Relaxed point defects in Sr5Ru3H16 (R3m)

Each is one defect in a periodic cell, named by the atoms that it adds and removes. Nearby atoms may have rearranged, and its site needn't be the most stable one. Unless it was free, the lattice is the bulk crystal's, which may come from another functional.

One Ru vacancy (H48Ru8Sr15), relaxed in r2SCAN:
71
Lattice="-10.6777 0 0 16.0165 9.2472 0 -5.3388 -3.0824 -8.7497" pbc="T T T"
Sr -7.96 -1.687 -7.651
Sr -13.263 -1.535 -7.678
H -5.277 -1.294 -7.725
Sr 5.338 3.096 -7.739
H -10.642 -1.414 -7.588
H -6.517 0.638 -7.566
H -9.446 0.672 -7.579
H -4.154 0.675 -7.562
H -1.193 0.676 -7.585
H -2.727 3.119 -7.621
Sr -0.073 3.065 -7.632
H 2.562 3.235 -7.624
H -1.524 5.218 -7.614
H 3.798 5.349 -7.647
H 6.724 5.278 -7.63
Ru -5.324 -0.082 -6.576
Ru -10.659 -0.022 -6.591
Ru -2.761 4.532 -6.641
Ru 2.679 4.596 -6.581
H -5.37 -1.543 -5.982
H 3.896 3.897 -5.832
H -4.016 -0.533 -5.652
H -1.542 3.843 -5.66
H 7.93 5.939 -5.668
H -11.874 -0.72 -5.596
H -9.444 -0.721 -5.601
H -6.622 -0.522 -5.643
H -5.348 1.337 -5.625
H 0.006 1.373 -5.589
H -3.972 3.855 -5.62
H 1.537 3.864 -5.553
H 2.768 5.969 -5.577
Sr 2.611 1.543 -5.48
Sr -2.64 1.568 -5.458
Sr 5.363 6.147 -5.484
Sr -2.508 4.685 -3.448
Sr -5.305 -0.15 -3.309
Sr -10.674 -0.042 -3.29
Sr 2.547 4.701 -3.345
H -7.987 0.113 -3.22
H -2.652 0.106 -3.22
H -6.813 2.227 -3.236
H -3.852 2.208 -3.219
H -1.429 2.215 -3.218
H 1.455 2.204 -3.193
H 5.33 4.769 -3.233
H 6.571 6.845 -3.221
H 4.139 6.859 -3.193
H 0.018 4.756 -3.096
H 1.216 6.846 -3.078
H 9.504 6.843 -3.113
Ru -7.99 1.51 -2.216
Ru -2.643 1.51 -2.225
Ru 5.362 6.147 -2.217
Ru 0.01 6.14 -2.096
H 6.579 5.428 -1.255
H -9.173 0.79 -1.182
H -6.753 0.825 -1.25
H -3.856 0.814 -1.236
H -1.432 0.811 -1.223
H -2.638 2.905 -1.235
H 2.69 2.911 -1.229
Sr -5.28 3.08 -1.185
Sr -0.002 3.066 -1.18
H -1.232 5.411 -1.154
H 4.154 5.44 -1.229
H 5.392 7.532 -1.184
Sr 8.055 7.632 -1.198
H 1.238 5.415 -1.139
H 10.683 7.571 -1.143
Sr 2.681 7.666 -1.112
